Relaxed crystal structures

Rb2Si2O5 (P21/c), relaxed in r2SCAN+rVV10:
{"group": "P2_1/c", "cell": {"a": 4.898, "b": 14.853, "c": 8.396, "beta": 91.9}, "sites": [["Rb", "4e", 0.2122, 0.228, 0.2357], ["Rb", "4e", 0.2723, 0.598, 0.9947], ["Si", "4e", 0.1872, 0.047, 0.8138], ["Si", "4e", 0.3022, 0.6182, 0.5074], ["O", "4e", 0.1343, 0.5662, 0.646], ["O", "4e", 0.235, 0.7212, 0.4874], ["O", "4e", 0.2385, 0.5622, 0.339], ["O", "4e", 0.2418, 0.0783, 0.6386], ["O", "4e", 0.3701, 0.1024, 0.9497]]}

RbC4PO3 (P1), relaxed in r2SCAN+rVV10:
{"group": "P1", "cell": {"a": 7.349, "b": 4.257, "c": 23.769, "alpha": 88.29, "beta": 85.03, "gamma": 90}, "sites": [["Rb", "1a", 0.468, 0, 0.075], ["Rb", "1a", 0.6218, 0.5269, 0.9134], ["Rb", "1a", 0.9142, 0.7168, 0.1446], ["Rb", "1a", 0.7726, 0.2058, 0.2941], ["Rb", "1a", 0.1755, 0.2668, 0.8439], ["Rb", "1a", 0.3171, 0.8058, 0.6943], ["P", "1a", -0.0878, 0.1216, 0.01], ["P", "1a", 1.1776, 0.6269, 0.9784], ["P", "1a", 0.4665, 0.5889, 0.2111], ["P", "1a", 0.2015, 1.0878, 0.242], ["P", "1a", 0.8883, 0.6703, 0.7465], ["P", "1a", 0.6232, 0.1611, 0.7773], ["O", "1a", 0.0719, -0.1301, 0.0207], ["O", "1a", 0.3203, 0.4788, 0.0111], ["O", "1a", 0.859, 0.2518, 0.0663], ["O", "1a", 1.0178, 0.3788, 0.9678], ["O", "1a", 0.7695, 0.9844, 0.9774], ["O", "1a", 0.2308, 0.7758, 0.9221], ["O", "1a", 0.3093, 0.8411, 0.2003], ["O", "1a", 0.0671, 0.2414, 0.2063], ["O", "1a", 0.5233, 0.4602, 0.1548], ["O", "1a", 0.3636, 0.3294, 0.2532], ["O", "1a", 0.611, 0.7264, 0.2435], ["O", "1a", 0.1343, 0.9361, 0.2967], ["O", "1a", 0.7261, -0.0843, 0.7352], ["O", "1a", 1.0226, 0.812, 0.7821], ["O", "1a", 0.5664, 1.0137, 0.8336], ["O", "1a", 0.7804, 0.4098, 0.7881], ["O", "1a", 0.4787, 0.3094, 0.7449], ["O", "1a", 0.9555, 0.5368, 0.6918], ["C", "1a", 0.8984, 0.335, 0.4239], ["C", "1a", 0.2315, 0.3349, 0.4228], ["C", "1a", 0.5645, 0.3352, 0.4235], ["C", "1a", 0.8984, 1.0016, 0.424], ["C", "1a", 0.2314, 1.002, 0.423], ["C", "1a", 0.5645, 1.0017, 0.4235], ["C", "1a", 0.0651, 0.8348, 0.4235], ["C", "1a", 0.3979, 0.8351, 0.4229], ["C", "1a", 0.7315, 0.8351, 0.4239], ["C", "1a", 0.0651, 0.5022, 0.4233], ["C", "1a", 0.3979, 0.502, 0.4228], ["C", "1a", 0.7314, 0.5016, 0.4239], ["C", "1a", 0.8578, 0.6484, 0.5654], ["C", "1a", 0.1909, 0.6483, 0.5644], ["C", "1a", 0.5248, 0.6483, 0.565], ["C", "1a", 0.8577, -0.0187, 0.5656], ["C", "1a", 0.1909, -0.0183, 0.5645], ["C", "1a", 0.5248, -0.0182, 0.5649], ["C", "1a", 0.0242, 0.1487, 0.5651], ["C", "1a", 0.3578, 0.1484, 0.5645], ["C", "1a", 0.6914, 0.1484, 0.5656], ["C", "1a", 0.0242, 0.4814, 0.5649], ["C", "1a", 0.3578, 0.4819, 0.5645], ["C", "1a", 0.6914, 0.4815, 0.5655]]}

Rb3AlC8Cl6 (P1), relaxed in r2SCAN+rVV10:
{"group": "P1", "cell": {"a": 6.496, "b": 6.492, "c": 37.721, "alpha": 91.31, "beta": 87.91, "gamma": 97.99}, "sites": [["C", "1a", 0, 0, 0], ["C", "1a", 0.1249, 0.3749, 0.0002], ["C", "1a", 0.2501, 0.75, -0.0003], ["C", "1a", 0.3749, 0.1249, -0.0001], ["C", "1a", 0.5001, 0.4999, -0.0004], ["C", "1a", 0.6251, 0.875, -0.0003], ["C", "1a", 0.75, 0.2499, 0], ["C", "1a", 0.8751, 0.6249, -0.0003], ["C", "1a", 0.1666, 0.1665, 0.0002], ["C", "1a", 0.2915, 0.5415, -0.0003], ["C", "1a", 0.4167, 0.9165, -0.0002], ["C", "1a", 0.5417, 0.2914, -0.0002], ["C", "1a", 0.6667, 0.6666, -0.0004], ["C", "1a", 0.7916, 0.0416, -0.0001], ["C", "1a", 0.9166, 0.4165, 0.0001], ["C", "1a", 0.0416, 0.7916, -0.0002], ["C", "1a", 0.1464, 0.173, 0.0889], ["C", "1a", 0.2713, 0.5481, 0.0888], ["C", "1a", 0.3966, 0.9232, 0.0886], ["C", "1a", 0.5215, 0.2979, 0.0888], ["C", "1a", 0.6463, 0.673, 0.0889], ["C", "1a", 0.7713, 0.0481, 0.0887], ["C", "1a", 0.8966, 0.4232, 0.0887], ["C", "1a", 0.0215, 0.7979, 0.0887], ["C", "1a", 0.313, 0.3397, 0.089], ["C", "1a", 0.4379, 0.7148, 0.0888], ["C", "1a", 0.5629, 0.0895, 0.0886], ["C", "1a", 0.6882, 0.4645, 0.0888], ["C", "1a", 0.813, 0.8397, 0.0889], ["C", "1a", 0.9379, 0.2148, 0.0888], ["C", "1a", 0.0629, 0.5895, 0.0886], ["C", "1a", 0.1882, 0.9645, 0.0887], ["Rb", "1a", -0.0382, 0.0144, 0.1753], ["Rb", "1a", 0.461, 0.5156, 0.1784], ["Cl", "1a", 0.4612, 0.0156, 0.1785], ["Cl", "1a", -0.0392, 0.5147, 0.1789], ["Cl", "1a", -0.055, 0.0223, 0.2611], ["Cl", "1a", 0.443, 0.5256, 0.2667], ["Rb", "1a", 0.4447, 0.0253, 0.2638], ["Rb", "1a", -0.0567, 0.5225, 0.2643], ["Rb", "1a", -0.072, 0.0274, 0.3466], ["Rb", "1a", 0.4242, 0.5362, 0.354], ["Cl", "1a", 0.4277, 0.036, 0.351], ["Cl", "1a", -0.0761, 0.5271, 0.352], ["Cl", "1a", -0.087, 0.0243, 0.4302], ["Cl", "1a", 0.3997, 0.5513, 0.4483], ["Rb", "1a", 0.4146, 0.049, 0.4368], ["Rb", "1a", -0.0981, 0.5278, 0.438], ["Al", "1a", -0.0935, 0.1061, 0.5465], ["Cl", "1a", 0.7066, 0.245, 0.5128], ["Cl", "1a", 0.1885, 0.0599, 0.5178], ["Cl", "1a", -0.0151, 0.3336, 0.5877], ["Cl", "1a", 0.7767, 0.8123, 0.5675], ["Rb", "1a", 0.3524, 0.5828, 0.5349], ["Al", "1a", 0.4181, 0.1301, 0.6494], ["Cl", "1a", 0.4615, 0.441, 0.63], ["Cl", "1a", 0.2871, 0.9125, 0.6103], ["Cl", "1a", 0.2123, 0.0997, 0.6957], ["Cl", "1a", 0.7191, 0.0688, 0.6654], ["Rb", "1a", -0.0476, 0.6069, 0.661], ["Al", "1a", 0.2959, 0.5678, 0.7661], ["Cl", "1a", 0.4871, 0.6283, 0.7189], ["Cl", "1a", 0.9794, 0.5978, 0.7532], ["Cl", "1a", 0.4111, 0.7862, 0.8065], ["Cl", "1a", 0.3025, 0.2629, 0.7858], ["Rb", "1a", -0.2301, 0.0719, 0.7544], ["Al", "1a", 0.8089, 0.0518, 0.8818], ["Cl", "1a", -0.207, 0.2398, 0.8357], ["Cl", "1a", 0.0121, 0.236, 0.9169], ["Cl", "1a", 0.5, -0.0039, 0.9055], ["Cl", "1a", -0.0891, 0.7606, 0.8682], ["Rb", "1a", 0.4139, 0.4867, 0.8756]]}

Rb3AlC8Cl6 (P1), relaxed in r2SCAN+rVV10:
{"group": "P1", "cell": {"a": 6.512, "b": 6.487, "c": 36.971, "alpha": 88.51, "beta": 92.23, "gamma": 97.97}, "sites": [["C", "1a", 0, 0, 0], ["C", "1a", 0.1249, 0.3749, 0.0006], ["C", "1a", 0.2498, 0.7497, 0], ["C", "1a", 0.3749, 0.1251, 0], ["C", "1a", 0.4999, 0.4999, 0.0004], ["C", "1a", 0.6249, 0.8748, -0.0001], ["C", "1a", 0.75, 0.25, 0.0003], ["C", "1a", 0.875, 0.6248, 0.0004], ["C", "1a", 0.1665, 0.1665, 0.0003], ["C", "1a", 0.2916, 0.5412, 0.0004], ["C", "1a", 0.4164, 0.9164, -0.0002], ["C", "1a", 0.5417, 0.2915, 0.0003], ["C", "1a", 0.6666, 0.6662, 0.0003], ["C", "1a", 0.7916, 0.0416, 0], ["C", "1a", 0.9168, 0.4164, 0.0005], ["C", "1a", 0.0414, 0.7913, 0], ["C", "1a", 0.1827, 0.1526, 0.0911], ["C", "1a", 0.3076, 0.5277, 0.091], ["C", "1a", 0.4328, 0.9028, 0.0908], ["C", "1a", 0.5578, 0.2775, 0.091], ["C", "1a", 0.6827, 0.6525, 0.0912], ["C", "1a", 0.8075, 0.0277, 0.0909], ["C", "1a", 0.9328, 0.4028, 0.0909], ["C", "1a", 0.0578, 0.7774, 0.0909], ["C", "1a", 0.3495, 0.3192, 0.0912], ["C", "1a", 0.4743, 0.6943, 0.091], ["C", "1a", 0.5992, 0.069, 0.0908], ["C", "1a", 0.7246, 0.444, 0.091], ["C", "1a", 0.8494, 0.8191, 0.0911], ["C", "1a", 0.9743, 0.1943, 0.0909], ["C", "1a", 0.0993, 0.569, 0.0909], ["C", "1a", 0.2246, 0.944, 0.0909], ["Rb", "1a", 0.0333, -0.0237, 0.1795], ["Rb", "1a", 0.5336, 0.4767, 0.1831], ["Cl", "1a", 0.5338, -0.0231, 0.1821], ["Cl", "1a", 0.0336, 0.4759, 0.1829], ["Cl", "1a", 0.0511, -0.0351, 0.2666], ["Cl", "1a", 0.5513, 0.4668, 0.2726], ["Rb", "1a", 0.5519, -0.0328, 0.2694], ["Rb", "1a", 0.0507, 0.4642, 0.2706], ["Rb", "1a", 0.0695, -0.0489, 0.3539], ["Rb", "1a", 0.5683, 0.4579, 0.3624], ["Cl", "1a", 0.5709, -0.0415, 0.3578], ["Cl", "1a", 0.0671, 0.4495, 0.36], ["Cl", "1a", 0.0902, -0.069, 0.4388], ["Cl", "1a", 0.5844, 0.4544, 0.4581], ["Rb", "1a", 0.5957, -0.0458, 0.4454], ["Rb", "1a", 0.0823, 0.4321, 0.4486], ["Al", "1a", 0.1313, -0.0248, 0.5566], ["Cl", "1a", 0.9106, 0.1217, 0.5242], ["Cl", "1a", 0.4017, 0.9597, 0.5261], ["Cl", "1a", 0.2158, 0.1768, 0.6014], ["Cl", "1a", 1.0313, 0.6616, 0.5743], ["Rb", "1a", 0.5648, 0.466, 0.5473], ["Al", "1a", 0.6816, 0.0159, 0.6599], ["Cl", "1a", 0.7229, 0.3356, 0.642], ["Cl", "1a", 0.5747, 0.8127, 0.6165], ["Cl", "1a", 0.4658, -0.0308, 0.7026], ["Cl", "1a", 0.9706, 0.942, 0.6831], ["Rb", "1a", 0.2231, 0.5089, 0.6671], ["Al", "1a", 0.3811, 0.4268, 0.7778], ["Cl", "1a", 0.0931, 0.5001, 0.7543], ["Cl", "1a", 0.599, 0.4762, 0.7356], ["Cl", "1a", 0.4832, 0.6276, 0.8219], ["Cl", "1a", 0.341, 0.1068, 0.7957], ["Rb", "1a", -0.1598, -0.0651, 0.7701], ["Al", "1a", -0.0604, 0.4775, 0.8795], ["Cl", "1a", 0.0208, 0.7947, 0.8614], ["Cl", "1a", 0.847, 0.2737, 0.8353], ["Cl", "1a", 0.6841, 0.4786, 0.9141], ["Cl", "1a", 0.1815, 0.3537, 0.9097], ["Rb", "1a", 0.5005, -0.023, 0.8875]]}

Rb4PdC16Cl6 (Pm), relaxed in r2SCAN+rVV10:
{"group": "Pm", "cell": {"a": 4.258, "b": 9.82, "c": 23.565, "beta": 91.78}, "sites": [["C", "1a", 0.5, 0, 0], ["C", "1a", 0.8334, 0, 0], ["C", "1b", 0.4997, 0.5, -0.0015], ["C", "1b", 0.8331, 0.5, -0.0015], ["C", "2c", 0.5003, 0.25, -0.0003], ["C", "2c", 0.833, 0.25, -0.0003], ["C", "2c", 0, 0.1252, 0], ["C", "2c", 0.3335, 0.1252, 0], ["C", "2c", -0.0002, 0.3749, -0.0011], ["C", "2c", 0.3332, 0.3749, -0.001], ["C", "1a", 0.1843, 0, 0.1438], ["C", "1a", 0.8513, 0, 0.1438], ["C", "1b", 0.1835, 0.5, 0.1399], ["C", "1b", 0.8508, 0.5, 0.14], ["C", "2c", 0.1843, 0.2502, 0.1425], ["C", "2c", 0.8508, 0.2502, 0.1425], ["C", "2c", 0.351, 0.1251, 0.1435], ["C", "2c", 0.6845, 0.1251, 0.1435], ["C", "2c", 0.3506, 0.3752, 0.1408], ["C", "2c", 0.6839, 0.3752, 0.1408], ["Rb", "2c", 0.5439, 0.2653, 0.2887], ["Cl", "1a", 0.0445, 0, 0.2919], ["Cl", "1b", 0.0415, 0.5, 0.2748], ["Pd", "1a", 0.0615, 0, 0.3914], ["Cl", "2c", 0.0617, 0.2354, 0.3927], ["Cl", "1a", 0.0782, 0, 0.4895], ["Rb", "2c", 0.5803, 0.2499, 0.5018], ["Cl", "1b", 0.0823, 0.5, 0.5133], ["Pd", "1b", 0.099, 0.5, 0.6113], ["Cl", "2c", 0.0988, 0.2647, 0.61], ["Cl", "1b", 0.116, 0.5, 0.711], ["Rb", "2c", 0.6168, 0.2347, 0.7154], ["Cl", "1a", 0.1194, 0, 0.7307], ["Rb", "1a", 0.142, 0, 0.862], ["Rb", "1b", 0.141, 0.5, 0.8563], ["Cl", "2c", 0.6408, 0.2549, 0.8549]]}

Rb4PdC16Cl6 (Cm), relaxed in r2SCAN+rVV10:
{"group": "Cm", "cell": {"a": 8.527, "b": 9.797, "c": 23.744, "beta": 91.73}, "sites": [["Rb", "2a", 0, 0, 0], ["Rb", "2a", 0.5004, 0, 0.0045], ["Rb", "4b", 0.2031, 0.25, 0.4362], ["Rb", "4b", 0.2205, 0.25, 0.6451], ["Rb", "4b", 0.2384, 0.25, 0.8599], ["Pd", "2a", 0.4616, 0, 0.5371], ["Pd", "2a", 0.9798, 0, 0.7564], ["C", "2a", 0.023, 0, 0.2816], ["C", "2a", 0.179, 0, 0.1412], ["C", "2a", 0.3457, 0, 0.1414], ["C", "2a", 0.3567, 0, 0.2835], ["C", "2a", 0.5232, 0, 0.2835], ["C", "2a", 0.679, 0, 0.1414], ["C", "2a", 0.8457, 0, 0.1412], ["C", "2a", 0.8566, 0, 0.2816], ["C", "4b", 0.0232, 0.2499, 0.2832], ["C", "4b", 0.0957, 0.1251, 0.1414], ["C", "4b", 0.0957, 0.3749, 0.1417], ["C", "4b", 0.1064, 0.1248, 0.2824], ["C", "4b", 0.1067, 0.375, 0.2832], ["C", "4b", 0.1792, 0.25, 0.1417], ["C", "4b", 0.2731, 0.125, 0.2832], ["C", "4b", 0.2733, 0.3752, 0.2824], ["C", "4b", 0.3455, 0.25, 0.1417], ["C", "4b", 0.3566, 0.2501, 0.2831], ["C", "4b", 0.429, 0.1251, 0.1417], ["C", "4b", 0.429, 0.3749, 0.1414], ["Cl", "2a", 0.1919, 0, 0.5378], ["Cl", "2a", 0.4533, 0, 0.4382], ["Cl", "2a", 0.4697, 0, 0.6343], ["Cl", "2a", 0.4896, 0, 0.8734], ["Cl", "2a", 0.7313, 0, 0.5378], ["Cl", "2a", 0.9511, 0, 0.4125], ["Cl", "2a", 0.9718, 0, 0.6599], ["Cl", "2a", 0.988, 0, 0.8554], ["Cl", "4b", 0.2499, 0.25, 0.9981], ["Cl", "4b", 0.4796, 0.2639, 0.7541]]}

Rb4PtC16Cl6 (Cm), relaxed in r2SCAN+rVV10:
{"group": "Cm", "cell": {"a": 8.527, "b": 9.798, "c": 23.685, "beta": 91.77}, "sites": [["Rb", "2a", 0, 0, 0], ["Rb", "2a", 0.5003, 0, 0.004], ["Rb", "4b", 0.2016, 0.25, 0.438], ["Rb", "4b", 0.2194, 0.25, 0.6446], ["Rb", "4b", 0.2378, 0.25, 0.8589], ["Pt", "2a", 0.4601, 0, 0.5372], ["Pt", "2a", 0.9789, 0, 0.7557], ["C", "2a", 0.0209, 0, 0.2817], ["C", "2a", 0.1786, 0, 0.141], ["C", "2a", 0.3453, 0, 0.1412], ["C", "2a", 0.3547, 0, 0.2836], ["C", "2a", 0.5212, 0, 0.2837], ["C", "2a", 0.6787, 0, 0.1411], ["C", "2a", 0.8453, 0, 0.1409], ["C", "2a", 0.8546, 0, 0.2817], ["C", "4b", 0.0212, 0.2499, 0.2833], ["C", "4b", 0.0953, 0.1251, 0.1412], ["C", "4b", 0.0953, 0.3749, 0.1414], ["C", "4b", 0.1044, 0.1248, 0.2826], ["C", "4b", 0.1047, 0.375, 0.2834], ["C", "4b", 0.1788, 0.25, 0.1415], ["C", "4b", 0.2711, 0.125, 0.2834], ["C", "4b", 0.2712, 0.3752, 0.2826], ["C", "4b", 0.3452, 0.25, 0.1415], ["C", "4b", 0.3546, 0.2501, 0.2833], ["C", "4b", 0.4287, 0.1251, 0.1414], ["C", "4b", 0.4287, 0.3749, 0.1412], ["Cl", "2a", 0.1901, 0, 0.538], ["Cl", "2a", 0.4517, 0, 0.4385], ["Cl", "2a", 0.4685, 0, 0.6344], ["Cl", "2a", 0.489, 0, 0.8727], ["Cl", "2a", 0.7303, 0, 0.538], ["Cl", "2a", 0.9495, 0, 0.4128], ["Cl", "2a", 0.9706, 0, 0.6591], ["Cl", "2a", 0.9875, 0, 0.8545], ["Cl", "4b", 0.2498, 0.25, 0.9973], ["Cl", "4b", 0.4787, 0.2641, 0.7535]]}

Rb4PdC16Br6 (Cm), relaxed in r2SCAN+rVV10:
{"group": "Cm", "cell": {"a": 8.546, "b": 9.859, "c": 24.884, "beta": 91.65}, "sites": [["C", "2a", 0.2501, 0, 0.0002], ["C", "2a", 0.4168, 0, -0.0001], ["C", "2a", 0.75, 0, 0], ["C", "2a", 0.9168, 0, 0.0003], ["C", "4b", 0.2502, 0.25, 0.0005], ["C", "4b", 0.4167, 0.25, 0.0005], ["C", "4b", 0.0001, 0.1251, 0.0005], ["C", "4b", 0.1668, 0.1251, 0.0005], ["C", "4b", 0.5001, 0.1251, 0.0002], ["C", "4b", 0.6668, 0.1251, 0.0002], ["C", "2a", 0.0935, 0, 0.1358], ["C", "2a", 0.4269, 0, 0.1342], ["C", "2a", 0.5933, 0, 0.1342], ["C", "2a", 0.927, 0, 0.1358], ["C", "4b", 0.0936, 0.2501, 0.1356], ["C", "4b", 0.4269, 0.2499, 0.1356], ["C", "4b", 0.177, 0.125, 0.1356], ["C", "4b", 0.3436, 0.1248, 0.135], ["C", "4b", 0.6767, 0.1248, 0.1349], ["C", "4b", 0.8435, 0.125, 0.1356], ["Rb", "4b", 0.2734, 0.25, 0.2809], ["Br", "2a", 0.0239, 0, 0.286], ["Br", "2a", 0.5221, 0, 0.265], ["Pd", "2a", 0.0322, 0, 0.3862], ["Br", "4b", 0.0324, 0.2489, 0.3877], ["Br", "2a", 0.0404, 0, 0.4842], ["Rb", "4b", 0.2917, 0.25, 0.4996], ["Br", "2a", 0.5429, 0, 0.5135], ["Pd", "2a", 0.5511, 0, 0.6115], ["Br", "4b", 0.551, 0.2491, 0.6104], ["Br", "2a", 0.5594, 0, 0.7114], ["Rb", "4b", 0.3101, 0.2501, 0.7191], ["Br", "2a", 0.0619, 0, 0.7395], ["Rb", "2a", 0.0723, 0, 0.8709], ["Rb", "2a", 0.5711, 0, 0.86], ["Br", "4b", 0.3212, 0.2502, 0.8585]]}

Rb4PdC16Cl6 (Cm), relaxed in r2SCAN+rVV10:
{"group": "Cm", "cell": {"a": 8.516, "b": 9.82, "c": 23.551, "beta": 91.75}, "sites": [["C", "2a", 0.2501, 0, 0.0002], ["C", "2a", 0.4168, 0, 0], ["C", "2a", 0.7501, 0, 0.0001], ["C", "2a", 0.9168, 0, 0.0003], ["C", "4b", 0.2503, 0.25, 0.0006], ["C", "4b", 0.4167, 0.25, 0.0006], ["C", "4b", 0.0001, 0.1251, 0.0005], ["C", "4b", 0.1668, 0.1251, 0.0005], ["C", "4b", 0.5001, 0.1251, 0.0002], ["C", "4b", 0.6668, 0.1251, 0.0003], ["C", "2a", 0.094, 0, 0.1433], ["C", "2a", 0.4275, 0, 0.142], ["C", "2a", 0.5938, 0, 0.142], ["C", "2a", 0.9275, 0, 0.1433], ["C", "4b", 0.0941, 0.2501, 0.1432], ["C", "4b", 0.4274, 0.2499, 0.1432], ["C", "4b", 0.1775, 0.125, 0.1431], ["C", "4b", 0.3441, 0.1248, 0.1426], ["C", "4b", 0.6772, 0.1248, 0.1426], ["C", "4b", 0.844, 0.125, 0.1432], ["Rb", "4b", 0.2735, 0.25, 0.2886], ["Cl", "2a", 0.0239, 0, 0.2927], ["Cl", "2a", 0.5226, 0, 0.2768], ["Pd", "2a", 0.0323, 0, 0.3923], ["Cl", "4b", 0.0324, 0.2353, 0.3933], ["Cl", "2a", 0.0406, 0, 0.4904], ["Rb", "4b", 0.2916, 0.25, 0.5022], ["Cl", "2a", 0.5425, 0, 0.5135], ["Pd", "2a", 0.5508, 0, 0.6114], ["Cl", "4b", 0.5507, 0.2353, 0.6104], ["Cl", "2a", 0.5592, 0, 0.7112], ["Rb", "4b", 0.3096, 0.25, 0.7165], ["Cl", "2a", 0.0608, 0, 0.7303], ["Rb", "2a", 0.0718, 0, 0.8622], ["Rb", "2a", 0.5713, 0, 0.8569], ["Cl", "4b", 0.3213, 0.25, 0.856]]}

Rb4PdC16Cl6 (Cm), relaxed in r2SCAN:
{"group": "Cm", "cell": {"a": 8.533, "b": 9.807, "c": 24.895, "beta": 91.68}, "sites": [["Rb", "2a", 0, 0, 0], ["Rb", "2a", 0.5004, 0, 0.0041], ["Rb", "4b", 0.2028, 0.25, 0.4475], ["Rb", "4b", 0.2204, 0.25, 0.6537], ["Rb", "4b", 0.2383, 0.25, 0.863], ["Pd", "2a", 0.4612, 0, 0.546], ["Pd", "2a", 0.9796, 0, 0.7608], ["C", "2a", 0.0211, 0, 0.2817], ["C", "2a", 0.1787, 0, 0.1406], ["C", "2a", 0.3454, 0, 0.1408], ["C", "2a", 0.3547, 0, 0.2827], ["C", "2a", 0.5212, 0, 0.2827], ["C", "2a", 0.6787, 0, 0.1407], ["C", "2a", 0.8453, 0, 0.1406], ["C", "2a", 0.8547, 0, 0.2817], ["C", "4b", 0.0213, 0.2499, 0.2825], ["C", "4b", 0.0954, 0.1251, 0.1408], ["C", "4b", 0.0954, 0.3749, 0.1409], ["C", "4b", 0.1045, 0.1249, 0.2821], ["C", "4b", 0.1048, 0.375, 0.2825], ["C", "4b", 0.1789, 0.25, 0.141], ["C", "4b", 0.2712, 0.125, 0.2825], ["C", "4b", 0.2713, 0.3751, 0.2822], ["C", "4b", 0.3452, 0.25, 0.141], ["C", "4b", 0.3547, 0.2501, 0.2825], ["C", "4b", 0.4287, 0.1251, 0.1409], ["C", "4b", 0.4287, 0.3749, 0.1408], ["Cl", "2a", 0.1911, 0, 0.5466], ["Cl", "2a", 0.4531, 0, 0.4519], ["Cl", "2a", 0.4692, 0, 0.6388], ["Cl", "2a", 0.4896, 0, 0.8778], ["Cl", "2a", 0.7314, 0, 0.5465], ["Cl", "2a", 0.95, 0, 0.4158], ["Cl", "2a", 0.9716, 0, 0.6685], ["Cl", "2a", 0.9877, 0, 0.8552], ["Cl", "4b", 0.2497, 0.25, 0.9965], ["Cl", "4b", 0.4794, 0.264, 0.7591]]}
